Relaxed structures from a DFT study of In on Al's site in ScAl7N8 (Cm)

They can include metastable forms and reference structures, such as a clean host or a free molecule. Learned potentials proposed many of the starting structures, and made any amorphous part.

A periodic cell (Al27InN32Sc4, charge -2), relaxed in r2SCAN:
64
Lattice="-5.0116 6.3218 5.4805 5.0116 6.3218 -5.4805 -5.0257 6.3218 -5.484" pbc="T T T"
Al -0.016 11.047 -8.179
N -0.66 9.467 -7.427
Al -2.53 9.472 -7.34
Al -2.463 12.644 -7.313
N -0.558 12.649 -7.297
Al -2.527 15.802 -7.324
N 2.599 6.401 -5.485
Sc -0.004 9.409 -5.493
N -3.015 9.476 -5.481
N 2.076 9.462 -5.466
N -2.956 12.636 -5.487
N -3.108 15.768 -5.51
Al -4.938 9.47 -5.425
Sc -5.029 12.637 -5.423
Al -2.448 11.064 -4.563
N -0.572 11.121 -4.556
Al -2.446 14.231 -4.571
N -5.612 14.361 -4.569
Al -2.512 7.85 -4.539
Al 2.685 7.96 -4.509
N -5.591 10.927 -4.509
N -5.533 17.262 -4.469
N -0.654 7.832 -4.43
N -5.478 8.042 -4.415
N -3.057 11.051 -2.756
Al 0.038 11.052 -2.796
Al -5.011 14.274 -2.82
N 1.928 4.756 -2.739
Al -4.964 7.93 -2.671
N -3.069 7.9 -2.688
Al 0.026 7.868 -2.725
N 1.941 7.881 -2.739
Al -4.997 11.061 -2.716
N -3.075 14.245 -2.748
N -3.168 4.731 -2.621
Al 0 4.698 -2.641
N -5.729 12.703 -2.22
N -0.55 12.628 -2.061
N -0.607 6.31 -1.887
N -5.672 9.487 -1.929
N -0.528 9.492 -1.855
Al -7.542 12.648 -1.892
Al -2.424 12.648 -1.88
Al -2.426 3.158 -1.819
Al -2.5 6.308 -1.817
Al -2.433 9.488 -1.831
N -0.513 3.09 -1.73
In -4.949 12.415 -0.058
Al -4.977 6.321 0.018
N -3.021 6.311 0.033
N -2.887 9.479 -0.007
Al 0.014 9.492 -0.022
Sc -4.999 9.621 0.018
N -8.006 12.612 -0.029
Sc -0.152 12.664 -0.028
Al -2.441 4.71 0.944
N -5.584 7.812 0.928
Al -2.456 7.922 0.935
Al -2.417 11.069 0.907
Al -7.664 11.021 0.993
N -5.922 10.794 1.321
N -3.097 4.713 2.724
Al -4.99 7.903 2.692
N -3.115 7.929 2.719

A periodic cell (Al55InN64Sc8, charge -2), relaxed in r2SCAN:
128
Lattice="-10.0372 -6.3218 -0.0035 10.0372 -6.3218 0.0035 0.0141 -6.3218 10.9645" pbc="T T T"
N -2.888 -9.515 0.013
Al 0.033 -9.5 0.038
N 1.984 -9.507 0.017
Sc -5.004 -9.383 0.017
Sc -0.152 -6.302 0.012
N 2.026 -6.322 0.012
Al 5.028 -6.322 0.045
N 6.991 -6.33 0.025
N -2.424 -6.238 0.02
Sc -5.034 -3.203 0.012
N -2.949 -3.158 0.016
Al 0.024 -3.146 0.027
Al 2.542 -11.11 0.948
Al -2.428 -7.907 0.916
Al 2.525 -7.885 0.939
Al 2.55 -4.748 0.937
Al -2.468 -11.059 0.952
N -0.577 -10.996 1.003
Al -7.627 -7.956 1.004
N -0.52 -8.045 1.025
Al 7.553 -7.91 0.954
N 4.425 -7.832 0.992
N -5.638 -4.821 1.036
N 4.439 -4.848 0.989
Al -2.353 -4.676 0.981
N -0.601 -1.656 1.005
N -0.49 -4.564 1.062
N -5.897 -8.161 1.306
N -3.087 -11.075 2.763
Al 0.02 -11.052 2.761
N 1.924 -11.062 2.77
N -8.209 -7.911 2.835
Al -5.004 -7.931 2.826
N -3.08 -7.886 2.754
Al 0.059 -7.93 2.76
N 1.963 -7.922 2.778
Al 5.036 -7.896 2.754
N 6.95 -7.892 2.77
Al 10 -7.914 2.792
Al -4.984 -4.784 2.753
N -3.073 -4.76 2.761
Al 5.032 -4.754 2.75
Al 0.077 -4.703 2.787
N 1.976 -4.721 2.786
Al -2.512 -9.48 3.639
N -0.627 -9.485 3.559
N -5.652 -6.33 3.579
N 4.412 -6.335 3.57
N -0.658 -3.166 3.579
Al 2.493 -12.656 3.653
Al -2.474 -12.635 3.673
N -0.566 -12.628 3.686
Al -7.435 -9.464 3.661
N -5.522 -9.514 3.744
Al 2.59 -9.498 3.662
N 4.504 -9.504 3.672
Al 7.507 -9.492 3.661
Al -2.427 -6.326 3.651
N -0.502 -6.322 3.672
Al 2.532 -6.323 3.655
N -2.967 -12.642 5.497
Al 0.031 -12.642 5.516
N 1.984 -12.641 5.514
Sc 5.023 -12.642 5.5
N -7.969 -9.478 5.49
Al -4.963 -9.471 5.527
N -3.013 -9.476 5.507
Sc -0.001 -9.476 5.485
N 2.07 -9.49 5.483
Al 5.053 -9.498 5.516
N 6.999 -9.49 5.51
N -2.945 -6.323 5.48
Al 0.044 -6.321 5.521
N 2.001 -6.324 5.515
Sc 4.991 -6.325 5.527
Sc 0.006 -3.165 5.489
Al -2.466 -14.213 6.429
Al 2.563 -14.24 6.435
Al -2.465 -11.077 6.435
Al 2.562 -11.05 6.435
Al 7.564 -11.078 6.437
Al -7.475 -11.038 6.438
N -5.601 -10.925 6.435
Al -2.467 -7.885 6.433
Al 2.572 -7.93 6.446
N -0.58 -14.138 6.458
N -0.583 -11.148 6.463
N 4.441 -10.98 6.483
N -5.591 -7.986 6.485
N 4.447 -8.039 6.464
N -0.592 -7.803 6.47
N -0.596 -4.839 6.469
N -3.049 -14.235 8.23
Al 0.063 -14.217 8.216
N 1.963 -14.221 8.24
N -3.08 -11.055 8.242
Al 0.059 -11.075 8.217
N 1.953 -11.073 8.233
N -8.153 -11.049 8.224
Al -5.003 -11.027 8.181
N 6.951 -11.047 8.247
Al -4.998 -7.915 8.25
N -3.085 -7.917 8.245
Al 0.004 -7.894 8.231
N 1.888 -7.915 8.225
Al 0.004 -4.749 8.23
Al -4.981 -14.232 8.264
Al 5.033 -11.036 8.257
N -5.714 -12.595 8.79
N -0.537 -12.647 8.953
N -5.642 -9.485 9.03
N 4.368 -9.488 9.032
N -0.643 -6.322 9.022
N -0.517 -15.799 9.145
Al 2.509 -15.816 9.129
Al -7.519 -12.643 9.079
Al -2.416 -12.643 9.113
Al 7.512 -12.641 9.137
N -0.543 -9.49 9.143
Al 2.503 -9.48 9.131
Al -2.434 -15.795 9.156
Al 2.556 -12.643 9.167
N 4.489 -12.646 9.158
Al -2.449 -9.494 9.15
In -4.888 -12.907 10.91
N -7.973 -12.679 10.949
Sc 10.033 -12.647 10.961
N 1.931 -9.502 10.952

A periodic cell (Al55InN64Sc8, charge -1, atomic moments summing to 0.6 μB), relaxed in r2SCAN:
128
Lattice="-10.0372 -6.3218 -0.0035 10.0372 -6.3218 0.0035 0.0141 -6.3218 10.9645" pbc="T T T"
N -2.955 -9.486 0.007
Al 0.024 -9.499 0.023
N -2.626 -6.356 0.03
Sc -0.12 -6.334 0.005
N 2.012 -6.324 0.002
Al 5.029 -6.33 0.035
N 6.988 -6.321 0.019
N 1.981 -3.15 0.009
Sc 5.001 -3.157 0.003
N -2.915 -3.149 0.012
Al 0.039 -3.144 0.028
Al -2.483 -11.057 0.945
Al -7.499 -7.878 0.943
Al 2.536 -7.89 0.934
Al 2.524 -4.763 0.937
N -0.599 -10.987 0.993
Al 2.461 -11.037 0.983
N -0.528 -8.053 1.028
Al -2.395 -7.959 0.974
N -5.637 -7.866 1.039
Al 7.565 -7.91 0.951
N 4.425 -7.811 0.982
N 4.417 -4.834 0.987
Al -2.401 -4.705 0.953
N -0.523 -4.608 1.016
N -0.583 -1.655 0.992
N -5.78 -4.622 1.196
Al 5.03 -7.892 2.743
Al 5.033 -4.757 2.748
N -3.091 -11.078 2.757
Al -0.015 -11.051 2.768
N 1.869 -11.051 2.8
Al 5.037 -11.05 2.818
Al -10.02 -7.917 2.751
N -8.116 -7.911 2.759
Al -4.99 -7.881 2.762
N -3.08 -7.888 2.759
Al 0.056 -7.936 2.768
N 1.956 -7.924 2.771
N 6.946 -7.893 2.76
N -3.082 -4.757 2.754
Al 0.055 -4.716 2.763
N 1.955 -4.724 2.77
Al 2.494 -12.639 3.646
Al -2.528 -9.482 3.648
N -0.652 -9.483 3.559
Al 7.522 -9.483 3.645
N -5.653 -6.321 3.565
Al 2.519 -6.324 3.646
N 4.399 -6.32 3.555
N -0.633 -3.16 3.552
Al -2.467 -12.651 3.663
N -0.554 -12.653 3.672
Al -7.454 -9.474 3.656
N -5.54 -9.478 3.667
Al 2.581 -9.493 3.667
N 4.496 -9.465 3.711
Al -2.434 -6.323 3.653
N -0.513 -6.323 3.663
N -2.969 -12.647 5.486
Al 0.025 -12.647 5.51
N 1.977 -12.648 5.503
Sc 5.013 -12.648 5.493
N -7.977 -9.478 5.475
Al -4.99 -9.476 5.507
N -3.04 -9.481 5.498
Sc -0.012 -9.483 5.481
N 2.053 -9.492 5.486
Al 5.057 -9.496 5.514
N 7.008 -9.489 5.504
Sc 10.029 -9.488 5.485
N -2.954 -6.324 5.477
Al 0.033 -6.324 5.514
N 1.989 -6.323 5.503
Sc 4.991 -6.322 5.504
Al -2.471 -14.212 6.426
Al 2.552 -14.239 6.429
Al -2.471 -11.078 6.421
Al 2.551 -11.052 6.429
Al 7.563 -11.082 6.431
Al -7.48 -11.041 6.428
N 4.426 -8.033 6.432
Al -2.478 -7.891 6.428
Al 2.548 -7.929 6.428
N -0.59 -14.139 6.463
N -0.586 -11.156 6.46
N 4.435 -10.978 6.478
N -5.601 -10.941 6.451
N -5.604 -7.991 6.47
N -0.6 -7.808 6.466
N -0.597 -4.84 6.465
N -3.084 -14.237 8.238
Al 0.045 -14.215 8.217
N 1.941 -14.216 8.231
N -8.143 -11.063 8.218
N -3.062 -11.055 8.225
Al 0.049 -11.078 8.217
N 1.95 -11.074 8.236
Al 5.036 -11.054 8.241
N 6.948 -11.052 8.243
Al -4.989 -11.044 8.232
Al -5.006 -7.925 8.237
N -3.09 -7.923 8.241
Al 0.005 -7.896 8.224
N 1.893 -7.913 8.222
Al 5.035 -7.95 8.175
Al 0.005 -4.757 8.224
N -5.675 -12.687 8.844
N -0.569 -12.646 8.976
N -5.674 -9.477 9.01
N 4.39 -9.486 9.023
N -0.641 -6.326 9.023
Al -2.448 -15.801 9.142
N -0.539 -15.803 9.14
Al 2.495 -15.811 9.121
Al -7.512 -12.65 9.079
Al -2.441 -12.643 9.098
Al 7.513 -12.65 9.129
Al -2.438 -9.495 9.147
N -0.523 -9.49 9.143
Al 2.505 -9.479 9.12
Al 2.555 -12.648 9.155
N 4.483 -12.645 9.152
N -7.957 -12.626 10.946
In -4.91 -12.484 10.902
N 1.953 -15.797 10.962
Sc -5 -9.538 10.951
Sc 0.006 -6.321 10.954

A periodic cell (Al27InN32Sc4), relaxed in HSE06:
64
Lattice="-5.0116 6.3218 5.4805 5.0116 6.3218 -5.4805 -5.0257 6.3218 -5.484" pbc="T T T"
Al 0.018 11.038 -8.192
N -0.64 9.467 -7.408
Al -2.523 9.474 -7.326
Al -2.455 12.641 -7.312
N -0.54 12.643 -7.302
In 0.038 6.321 -5.477
N 2.219 6.319 -5.467
Al -4.984 9.475 -5.459
N -3.05 9.495 -5.475
Sc -0.009 9.508 -5.478
N 2.058 9.464 -5.477
N -2.973 12.644 -5.491
Al -4.986 15.809 -5.459
N -3.052 15.788 -5.475
Al -2.527 7.909 -4.518
Al 2.605 7.937 -4.516
N -5.558 7.997 -4.477
N -5.616 10.959 -4.536
Al -2.478 11.082 -4.547
N -0.597 11.162 -4.504
Al -2.477 14.204 -4.545
N -5.616 14.324 -4.537
N -5.557 17.289 -4.477
N -0.668 7.963 -4.393
Al -5.001 11.023 -2.789
Al -5.001 14.261 -2.789
N -3.098 4.719 -2.694
Al 0.021 4.733 -2.687
N 1.935 4.75 -2.726
Al -4.991 7.925 -2.712
N -3.095 7.921 -2.692
Al 0.024 7.909 -2.689
N 1.937 7.89 -2.724
N -3.085 11.054 -2.73
Al 0.027 11.075 -2.749
N -3.086 14.231 -2.728
N -5.612 12.642 -2.029
N -0.586 12.642 -1.958
N -0.621 6.322 -1.925
N -5.652 9.495 -1.929
Al -7.507 12.641 -1.862
Al -2.456 12.642 -1.876
Al -2.441 3.148 -1.819
N -0.528 3.133 -1.801
Al -2.511 6.319 -1.84
Al -7.535 9.49 -1.845
Al -2.442 9.494 -1.819
N -0.529 9.506 -1.802
Al -4.987 6.32 0.023
N -3.032 6.322 0.017
Sc -0.01 6.319 0.003
Sc -5.023 9.452 0.002
N -2.955 9.498 0.004
N -7.968 12.641 -0.004
Sc -0.028 12.643 -0.005
Al -2.468 4.719 0.934
Al -2.468 7.923 0.937
N -5.608 7.799 0.976
Al -2.405 11.024 0.965
Al -7.537 11.051 0.962
N -5.678 11 1.088
N -3.089 4.74 2.737
Al -4.985 7.887 2.732
N -3.089 7.9 2.739

A periodic cell (Al27InN32Sc4, charge -1, net moment 1 μB), relaxed in HSE06:
64
Lattice="-5.0116 6.3218 5.4805 5.0116 6.3218 -5.4805 -5.0257 6.3218 -5.484" pbc="T T T"
Al 0.002 11.04 -8.177
N -0.651 9.468 -7.408
Al -2.529 9.473 -7.33
Al -2.463 12.641 -7.308
N -0.553 12.643 -7.3
Al -2.534 15.799 -7.326
N 2.399 6.356 -5.46
N -3.03 9.478 -5.474
Sc -0.012 9.454 -5.481
N 2.058 9.463 -5.47
N -2.964 12.638 -5.482
Al -5.001 15.804 -5.484
N -3.082 15.781 -5.489
Al -4.963 9.472 -5.434
Sc -5.029 12.639 -5.446
Al -2.462 11.068 -4.553
Al -2.457 14.219 -4.559
Al -2.518 7.863 -4.532
Al 2.636 7.953 -4.504
N -5.603 10.947 -4.516
N -0.584 11.136 -4.533
N -5.614 14.337 -4.549
N -5.538 17.271 -4.469
N -0.649 7.868 -4.431
N -5.526 8.017 -4.446
Al 0.027 11.065 -2.773
Al -5.012 14.271 -2.799
N -3.133 4.721 -2.657
Al 0.002 4.72 -2.658
N 1.926 4.751 -2.732
Al -4.983 7.925 -2.692
N -3.084 7.908 -2.693
Al 0.015 7.877 -2.71
N 1.928 7.878 -2.728
Al -5.004 11.041 -2.734
N -3.071 11.053 -2.746
N -3.085 14.236 -2.739
N -5.687 12.685 -2.111
N -0.574 12.637 -2.006
N -0.618 6.315 -1.887
N -5.674 9.48 -1.93
Al -7.542 12.648 -1.875
Al -2.446 12.643 -1.878
Al -2.439 3.149 -1.813
N -0.526 3.118 -1.762
Al -2.51 6.312 -1.824
Al -2.442 9.49 -1.824
N -0.532 9.495 -1.835
Al -4.986 6.322 0.022
N -3.029 6.314 0.028
Sc -5.007 9.549 -0.001
N -2.92 9.484 0.003
In -4.941 12.501 -0.044
N -8.022 12.622 -0.018
Sc -0.122 12.654 -0.013
Al -2.458 4.712 0.945
N -5.592 7.816 0.947
Al -2.466 7.918 0.938
Al -2.396 11.03 0.948
Al -7.606 11.042 0.98
N -5.797 10.942 1.199
N -3.1 4.725 2.736
Al -4.995 7.9 2.71
N -3.111 7.918 2.73

A periodic cell (Al27InN32Sc4, charge -2), relaxed in HSE06:
64
Lattice="-5.0116 6.3218 5.4805 5.0116 6.3218 -5.4805 -5.0257 6.3218 -5.484" pbc="T T T"
Al 0.029 11.04 -8.163
N -0.657 9.471 -7.411
Al -2.529 9.476 -7.336
Al -2.479 12.641 -7.276
N -0.559 12.641 -7.287
Al -2.53 15.808 -7.336
Al -4.947 9.418 -5.501
Sc -0.013 9.379 -5.474
N 2.06 9.439 -5.466
N -3.029 9.469 -5.492
N -3.01 12.641 -5.459
N -3.023 15.816 -5.489
Al -4.944 15.864 -5.492
N 2.557 6.315 -5.406
Sc -5.103 12.641 -5.309
N -5.604 10.826 -4.601
Al -2.468 11.062 -4.564
N -0.59 11.126 -4.569
Al -2.469 14.22 -4.564
N -5.602 14.454 -4.593
Al -2.544 7.874 -4.515
Al 2.668 7.931 -4.497
N -5.483 7.997 -4.445
N -5.482 17.286 -4.444
N -0.717 7.933 -4.298
Al -5.028 11.014 -2.826
N -3.088 11.041 -2.754
Al -0.015 11.061 -2.797
N -3.084 14.245 -2.757
Al -5.025 14.26 -2.812
N -3.094 4.735 -2.665
N 1.935 4.762 -2.713
Al -4.985 7.92 -2.681
N -3.1 7.904 -2.661
N 1.936 7.878 -2.714
N -5.869 12.635 -2.668
Al 0.012 4.753 -2.647
Al 0.012 7.894 -2.639
Al -7.56 12.64 -1.989
N -0.609 12.641 -2.041
N -5.668 9.493 -1.93
Al -2.448 3.142 -1.811
N -0.542 3.113 -1.813
Al -2.486 6.32 -1.802
N -0.598 6.321 -1.815
Al -2.449 9.497 -1.812
N -0.543 9.531 -1.8
Al -2.51 12.644 -1.831
N -7.976 12.644 -0.082
In -4.961 12.662 -0.135
Al -4.979 6.32 0.021
N -3.023 6.321 0.04
N -2.954 9.522 0.013
Sc -5.025 9.573 0.006
Sc -0.137 12.641 -0.035
N -5.602 7.836 0.912
Al -2.442 4.7 0.95
Al -2.44 7.941 0.952
Al -2.343 11.025 0.987
Al -7.548 11.095 0.961
N -5.713 11.048 1.16
N -3.157 4.682 2.712
Al -5.025 7.898 2.684
N -3.155 7.955 2.713

A periodic cell (Al27InN32Sc4, charge -3, net moment 1 μB), relaxed in HSE06:
64
Lattice="-5.0116 6.3218 5.4805 5.0116 6.3218 -5.4805 -5.0257 6.3218 -5.484" pbc="T T T"
Al 0.016 11.056 -8.162
N -0.683 9.512 -7.429
Al -2.537 9.481 -7.339
Al -2.486 12.642 -7.274
N -0.568 12.642 -7.283
Al -2.538 15.804 -7.339
Sc -0.013 9.298 -5.495
Al -4.943 9.403 -5.487
N 2.072 9.444 -5.462
N -3.027 9.456 -5.493
N -3 12.642 -5.455
N -3.028 15.828 -5.493
Al -4.944 15.881 -5.487
N 2.523 6.32 -5.439
Sc -5.106 12.642 -5.217
N -5.589 10.794 -4.572
Al -2.451 11.05 -4.577
N -0.575 11.111 -4.592
Al -2.451 14.234 -4.577
N -5.589 14.49 -4.573
Al -2.53 7.86 -4.509
Al 2.654 7.926 -4.505
N -5.49 17.314 -4.45
N -5.49 7.969 -4.449
N -0.727 7.914 -4.258
Al -5.025 11.013 -2.758
N -3.064 11.032 -2.774
Al -0.016 11.05 -2.821
N -5.898 12.642 -2.8
Al -5.024 14.272 -2.759
N -3.064 14.252 -2.774
N -3.111 4.742 -2.653
N 1.924 4.768 -2.713
Al -4.995 7.907 -2.68
N -3.11 7.898 -2.653
N 1.924 7.872 -2.713
Al 0.001 4.763 -2.617
Al 0.002 7.878 -2.617
N -0.601 12.642 -2.07
Al -7.547 12.642 -1.995
N -5.696 9.45 -1.949
Al -2.492 12.642 -1.867
Al -2.444 3.145 -1.81
N -0.538 3.105 -1.794
Al -2.478 6.32 -1.786
N -0.595 6.321 -1.751
Al -2.445 9.495 -1.81
N -0.539 9.536 -1.795
In -4.932 12.642 -0.237
N -7.989 12.642 -0.09
Sc -0.136 12.642 -0.063
Al -4.971 6.32 0.022
N -2.94 9.518 0.018
Sc -5.025 9.664 -0.015
N -3.012 6.32 0.052
N -5.587 7.851 0.889
Al -2.424 4.696 0.964
Al -2.425 7.945 0.964
Al -2.358 11.036 0.976
Al -7.542 11.102 0.972
N -5.74 11.047 1.223
N -3.159 4.684 2.716
Al -5.027 7.912 2.66
N -3.159 7.957 2.717

A periodic cell (Al27InN32Sc4, charge +1, net moment 1 μB), relaxed in HSE06:
64
Lattice="-5.0116 6.3218 5.4805 5.0116 6.3218 -5.4805 -5.0257 6.3218 -5.484" pbc="T T T"
Al 0.003 11.029 -8.19
N -0.633 9.45 -7.417
Al -2.506 9.455 -7.32
Al -2.437 12.643 -7.304
N -0.531 12.642 -7.295
N -2.965 6.326 -5.484
N 2.213 6.32 -5.465
Sc 4.964 6.327 -5.482
In 0.054 6.356 -5.499
N -3.047 9.495 -5.477
Sc -0.012 9.518 -5.484
N 2.058 9.465 -5.472
N -3.006 12.646 -5.497
Al -4.973 15.807 -5.461
N -3.029 15.8 -5.47
Al -4.975 9.47 -5.449
N -5.605 14.307 -4.554
Al -2.532 7.916 -4.521
Al 2.612 7.939 -4.517
N -5.557 8.007 -4.463
N -5.602 10.976 -4.543
Al -2.482 11.084 -4.55
N -0.598 11.173 -4.509
Al -2.48 14.2 -4.547
N -5.549 17.278 -4.48
N -0.668 7.957 -4.4
Al -4.989 11.033 -2.787
Al 0.027 11.074 -2.752
Al -4.994 14.246 -2.796
Al 0.09 4.647 -2.661
N -3.116 4.709 -2.688
N 1.962 4.742 -2.719
Al -4.994 7.932 -2.701
N -3.1 7.923 -2.698
N 1.945 7.889 -2.718
Al 0.053 7.96 -2.724
N -3.079 11.052 -2.73
N -3.08 14.226 -2.732
N -0.654 6.293 -2.056
N -5.612 12.638 -2.017
N -0.581 12.636 -1.959
Al -2.591 6.315 -1.856
N -5.638 9.507 -1.912
Al -7.506 12.638 -1.864
Al -2.449 12.638 -1.878
Al -2.446 3.14 -1.816
N -0.526 3.115 -1.791
Al -7.523 9.495 -1.843
Al -2.451 9.493 -1.815
N -0.53 9.497 -1.796
Al -4.98 6.33 0.026
N -3.009 6.322 0.009
Sc -0.039 6.313 -0.039
Sc -5.049 9.499 0.026
N -2.982 9.504 0.011
Al -2.463 4.716 0.938
Al -2.47 7.929 0.935
N -5.601 7.82 0.966
Al -2.393 11.026 0.958
Al -7.588 11.069 0.974
N -5.704 11.098 1.159
N -3.087 4.735 2.737
Al -4.978 7.872 2.731
N -3.085 7.895 2.735

A periodic cell (Al27InN32Sc4, charge +2), relaxed in HSE06:
64
Lattice="-5.0116 6.3218 5.4805 5.0116 6.3218 -5.4805 -5.0257 6.3218 -5.484" pbc="T T T"
Al 0.033 11.052 -8.153
Al -2.5 9.469 -7.331
N -0.602 9.467 -7.343
Al -2.433 12.645 -7.288
N -0.54 12.645 -7.293
N -2.96 9.431 -5.454
N 1.956 9.413 -5.483
Al -4.949 9.457 -5.491
N -2.947 12.644 -5.469
Al -4.949 15.832 -5.491
N -2.959 15.858 -5.454
Sc -0.119 9.33 -5.4
Sc -5.021 12.645 -5.323
N -5.643 10.883 -4.562
Al -2.447 11.065 -4.56
N -0.562 11.087 -4.558
Al -2.447 14.224 -4.56
N -5.643 14.406 -4.561
Al -2.658 7.778 -4.515
N -5.523 8.014 -4.46
Al 2.645 7.957 -4.501
N -5.523 17.275 -4.46
N -0.75 5.448 -4.281
N -0.75 7.198 -4.281
Al -5.005 10.974 -2.84
Al 0.064 11.05 -2.793
N -3.084 11.056 -2.756
N -3.084 14.233 -2.756
Al -5.005 14.315 -2.84
N -3.085 4.745 -2.68
N 1.942 4.759 -2.723
Al -4.978 7.916 -2.673
N -3.085 7.9 -2.68
N 1.942 7.886 -2.723
Al 0.047 4.845 -2.581
Al 0.047 7.801 -2.581
N -5.646 12.645 -2.18
N -0.534 12.645 -2.067
Al -2.365 12.645 -1.994
N -0.533 3.172 -1.867
Al -7.511 9.498 -1.85
N -5.613 9.5 -1.862
N -0.533 9.474 -1.867
Al -7.553 12.645 -1.911
Al -2.472 3.152 -1.822
Al -2.507 6.323 -1.769
Al -2.472 9.493 -1.822
N -0.614 6.323 -1.723
In -4.664 12.644 -0.389
N -8.121 12.645 -0.098
Sc -0.159 12.645 -0.051
Al -4.983 6.323 0.018
N -3.053 6.323 0.05
N -3.055 9.555 -0.002
N -2.628 12.644 -0.036
Sc -5.131 9.637 0.081
Al -2.504 4.69 0.908
N -5.573 7.88 0.922
Al -2.504 7.956 0.908
Al -2.366 11.01 0.979
Al -7.67 11.19 0.965
N -3.071 4.714 2.718
Al -4.948 7.917 2.688
N -3.071 7.932 2.718

A periodic cell (Al27InN32Sc4, charge -4), relaxed in HSE06:
64
Lattice="-5.0116 6.3218 5.4805 5.0116 6.3218 -5.4805 -5.0257 6.3218 -5.484" pbc="T T T"
Al 0.002 11.071 -8.153
N -0.715 9.555 -7.437
Al -2.552 9.49 -7.33
Al -2.497 12.643 -7.26
N -0.581 12.643 -7.269
Al -2.551 15.796 -7.33
N 2.512 6.321 -5.461
Sc -0.029 9.228 -5.505
Al -4.955 9.398 -5.464
N -3.042 9.451 -5.485
N -3.043 15.834 -5.486
Al -4.955 15.887 -5.465
N 2.064 9.449 -5.446
N -3.009 12.643 -5.444
Sc -5.115 12.643 -5.151
Al -2.45 11.044 -4.578
N -0.579 11.102 -4.594
Al -2.449 14.242 -4.578
Al -2.537 7.86 -4.492
Al 2.632 7.919 -4.509
N -5.589 10.779 -4.54
N -5.589 14.507 -4.54
N -5.505 7.954 -4.443
N -5.505 17.332 -4.443
N -0.76 7.93 -4.198
N -5.937 12.643 -2.867
N -3.052 11.026 -2.78
Al -0.027 11.041 -2.825
N -3.052 14.26 -2.78
N 1.909 4.777 -2.707
Al -5.009 7.893 -2.672
N 1.909 7.865 -2.708
Al -5.042 11.015 -2.683
Al -5.041 14.271 -2.683
N -3.127 4.749 -2.631
Al -0.011 4.767 -2.584
N -3.126 7.893 -2.631
Al -0.011 7.874 -2.586
N -0.6 12.643 -2.079
N -5.726 9.409 -1.956
Al -7.553 12.643 -1.984
Al -2.483 12.643 -1.888
Al -2.455 3.145 -1.794
N -0.547 3.1 -1.768
Al -2.486 6.321 -1.758
Al -2.455 9.498 -1.794
N -0.547 9.541 -1.77
N -0.604 6.321 -1.705
In -4.921 12.642 -0.353
N -8.001 12.643 -0.077
Sc -0.142 12.643 -0.068
Al -4.984 6.321 0.038
N -2.947 9.515 0.034
Sc -5.041 9.738 -0.024
N -3.023 6.321 0.074
N -5.59 7.861 0.886
Al -2.422 4.696 0.985
Al -2.423 7.947 0.985
Al -2.38 11.045 0.971
Al -7.549 11.103 0.989
N -5.774 11.029 1.286
N -3.171 4.68 2.732
Al -5.038 7.923 2.655
N -3.171 7.962 2.732

A periodic cell (Al27InN32Sc4, charge +2), relaxed in DD-RSH-CAM:
64
Lattice="-5.0116 6.3218 5.4805 5.0116 6.3218 -5.4805 -5.0257 6.3218 -5.484" pbc="T T T"
Al 0.032 11.052 -8.158
N -0.605 9.468 -7.35
Al -2.502 9.467 -7.332
Al -2.431 12.645 -7.287
N -0.539 12.645 -7.293
N -2.959 9.432 -5.453
N 1.961 9.415 -5.483
Al -4.953 9.458 -5.486
N -2.945 12.644 -5.468
Al -4.953 15.831 -5.486
N -2.958 15.857 -5.453
Sc -0.114 9.343 -5.409
Sc -5.019 12.645 -5.327
N -5.64 10.886 -4.559
Al -2.445 11.067 -4.558
N -0.564 11.092 -4.554
Al -2.445 14.222 -4.558
N -5.64 14.403 -4.559
Al -2.656 7.776 -4.515
N -5.527 8.015 -4.462
Al 2.645 7.958 -4.502
N -5.527 17.274 -4.462
N -0.751 5.445 -4.278
N -0.751 7.2 -4.278
Al -5.006 10.975 -2.84
N -3.085 11.056 -2.754
Al 0.063 11.053 -2.791
N -3.085 14.233 -2.754
Al -5.006 14.314 -2.84
N -3.088 4.746 -2.681
N 1.941 4.759 -2.722
Al -4.98 7.916 -2.677
N -3.088 7.9 -2.681
N 1.941 7.886 -2.722
Al 0.047 4.848 -2.58
Al 0.047 7.797 -2.58
N -5.646 12.645 -2.179
N -0.537 12.645 -2.064
Al -2.364 12.645 -1.993
N -0.531 3.172 -1.867
Al -7.513 9.5 -1.852
N -5.617 9.5 -1.87
N -0.531 9.473 -1.867
Al -7.551 12.645 -1.909
Al -2.47 3.153 -1.824
Al -2.507 6.323 -1.77
Al -2.47 9.492 -1.824
N -0.616 6.323 -1.726
In -4.667 12.644 -0.383
N -8.121 12.645 -0.095
Sc -0.161 12.645 -0.051
Al -4.983 6.323 0.02
N -3.052 6.323 0.048
N -3.05 9.552 -0.002
N -2.628 12.644 -0.036
Sc -5.126 9.624 0.072
Al -2.5 4.691 0.911
N -5.575 7.875 0.927
Al -2.5 7.954 0.911
Al -2.367 11.009 0.978
Al -7.667 11.191 0.966
N -3.073 4.716 2.718
Al -4.949 7.914 2.689
N -3.073 7.929 2.718
